Relaxed structures: I4/mmm WSi2(001) on F-43m GaP(110)

6 cells of WSi2(001) on 3 of GaP(110), with [100] along [1-1-2]; the film is strained by +3.9% and −2.1% in the plane and −0.2% along its normal. The learned potential PET-MAD placed the film on the substrate, for up to three pairs of terminations. DFT then relaxed up to 6 Å on each side of the interface, with the rest of the substrate held and the rest of the film rigid, and the same atoms of each slab alone.

The interface (30 Ga, 30 P, 36 Si and 18 W atoms), relaxed in r2SCAN+rVV10:
114
Lattice="3.8427 5.4344 0 -7.6854 5.4344 0 0 0 43.2" pbc="T T F"
P -0.006 1.202 6.635
P -3.849 6.637 6.635
P -0.006 6.637 6.635
Ga -1.927 2.338 7.235
Ga -5.77 7.773 7.235
Ga -1.927 7.773 7.235
Ga 0 0.001 8.684
Ga -3.843 5.435 8.684
Ga -0.001 5.435 8.684
P -5.766 4.078 8.77
P -1.923 4.078 8.77
P 1.919 4.078 8.77
P -0.001 1.336 10.661
Ga -1.92 2.704 10.699
P -3.843 6.77 10.661
P -0.001 6.77 10.661
Ga -5.763 8.138 10.699
Ga -1.92 8.138 10.699
Ga 0 0 12.597
P -5.764 4.076 12.597
P -1.921 4.076 12.597
P 1.921 4.076 12.597
Ga -3.843 5.434 12.597
Ga 0 5.434 12.597
P 0 1.359 14.519
Ga -1.921 2.717 14.519
Ga 1.921 2.717 14.519
P -3.843 6.793 14.519
P 0 6.793 14.519
Ga -1.921 8.152 14.519
Ga 0 0 16.44
P -5.764 4.076 16.44
P -1.921 4.076 16.44
P 1.921 4.076 16.44
Ga -3.843 5.434 16.44
Ga 0 5.434 16.44
P 0 1.359 18.361
Ga -1.921 2.717 18.361
Ga 1.921 2.717 18.361
P -3.843 6.793 18.361
P 0 6.793 18.361
Ga -1.921 8.152 18.361
P -1.931 4.078 20.291
P 1.966 4.112 20.296
Ga -3.89 5.392 20.271
Ga 0.007 5.417 20.268
Ga -7.65 5.466 20.274
P -1.961 9.458 20.293
P 0.098 1.495 22.12
Ga -1.912 2.688 22.199
P -3.941 6.654 22.249
P -0.014 6.805 22.151
Ga -2.022 8.002 22.156
Ga -5.659 8.258 22.27
P -1.902 4.054 24.118
P 2.086 4.412 24.119
Ga -4.003 5.15 24.089
Ga -0.008 5.536 24.089
Ga -7.445 5.763 24.112
P -2.161 9.234 24.105
Si 0.644 1.631 26.218
Si -2.451 8.244 26.233
Si -1.923 3.526 26.334
Si -0.003 6.33 26.329
Si 2.481 4.391 26.365
Si -4.486 5.424 26.394
W -1.597 1.279 27.636
W -4.782 7.644 27.622
W -4.142 3.111 27.657
W 0.296 3.964 27.657
W -6.735 4.91 27.68
W -2.227 5.864 27.652
Si 0.648 1.744 28.869
Si -1.927 3.569 28.899
Si 2.558 4.463 28.908
Si -4.489 5.361 28.903
Si 0.012 6.258 28.882
Si -2.546 8.097 28.885
Si -1.596 1.296 30.207
Si -4.157 3.098 30.214
Si 0.319 4.002 30.209
Si -6.723 4.915 30.218
Si -2.231 5.827 30.209
Si -4.799 7.633 30.211
W 0.645 1.745 31.507
W -1.917 3.556 31.507
W 2.566 4.462 31.507
W -4.479 5.368 31.507
W 0.005 6.274 31.507
W -2.557 8.085 31.507
Si -1.594 1.291 32.787
Si -4.156 3.102 32.787
Si 0.327 4.008 32.787
Si -6.718 4.914 32.787
Si -2.235 5.819 32.787
Si -4.797 7.631 32.787
Si 0.649 1.74 34.087
Si -1.913 3.551 34.087
Si 2.571 4.457 34.087
Si -4.474 5.363 34.087
Si 0.009 6.268 34.087
Si -2.553 8.08 34.087
W -1.595 1.288 35.336
W -4.157 3.099 35.336
W 0.327 4.005 35.336
W -6.718 4.911 35.336
W -2.235 5.816 35.336
W -4.797 7.628 35.336
Si 0.651 1.739 36.598
Si -1.911 3.551 36.598
Si 2.572 4.456 36.598
Si -4.473 5.362 36.598
Si 0.01 6.268 36.598
Si -2.551 8.079 36.598

The strained slab of I4/mmm WSi2(001) alone (36 Si and 18 W atoms), relaxed in r2SCAN+rVV10:
54
Lattice="3.8427 5.4344 0 -7.6854 5.4344 0 0 0 24" pbc="T T F"
Si 0.642 1.743 6.909
Si -1.92 3.554 6.909
Si 2.563 4.46 6.909
Si -4.481 5.366 6.909
Si 0.002 6.272 6.909
Si -2.56 8.083 6.909
W -1.599 1.29 8.138
W -4.161 3.102 8.138
W 0.322 4.008 8.138
W -6.723 4.913 8.138
W -2.24 5.819 8.138
W -4.802 7.631 8.138
Si 0.642 1.743 9.407
Si -1.919 3.555 9.407
Si 2.564 4.46 9.407
Si -4.481 5.366 9.407
Si 0.002 6.272 9.407
Si -2.56 8.083 9.407
Si -1.599 1.29 10.707
Si -4.161 3.102 10.707
Si 0.322 4.007 10.707
Si -6.722 4.913 10.706
Si -2.239 5.819 10.707
Si -4.801 7.63 10.707
W 0.643 1.743 12
W -1.919 3.554 12
W 2.564 4.46 12
W -4.481 5.366 12
W 0.002 6.272 12
W -2.559 8.083 12
Si -1.597 1.289 13.28
Si -4.159 3.1 13.28
Si 0.325 4.006 13.28
Si -6.72 4.912 13.28
Si -2.237 5.817 13.28
Si -4.799 7.629 13.28
Si 0.647 1.738 14.58
Si -1.915 3.549 14.58
Si 2.568 4.455 14.58
Si -4.477 5.361 14.58
Si 0.006 6.266 14.58
Si -2.555 8.078 14.58
W -1.597 1.286 15.83
W -4.159 3.097 15.83
W 0.324 4.003 15.83
W -6.721 4.909 15.83
W -2.238 5.814 15.83
W -4.799 7.626 15.83
Si 0.649 1.737 17.091
Si -1.913 3.549 17.091
Si 2.57 4.454 17.091
Si -4.475 5.36 17.091
Si 0.008 6.266 17.091
Si -2.554 8.077 17.091
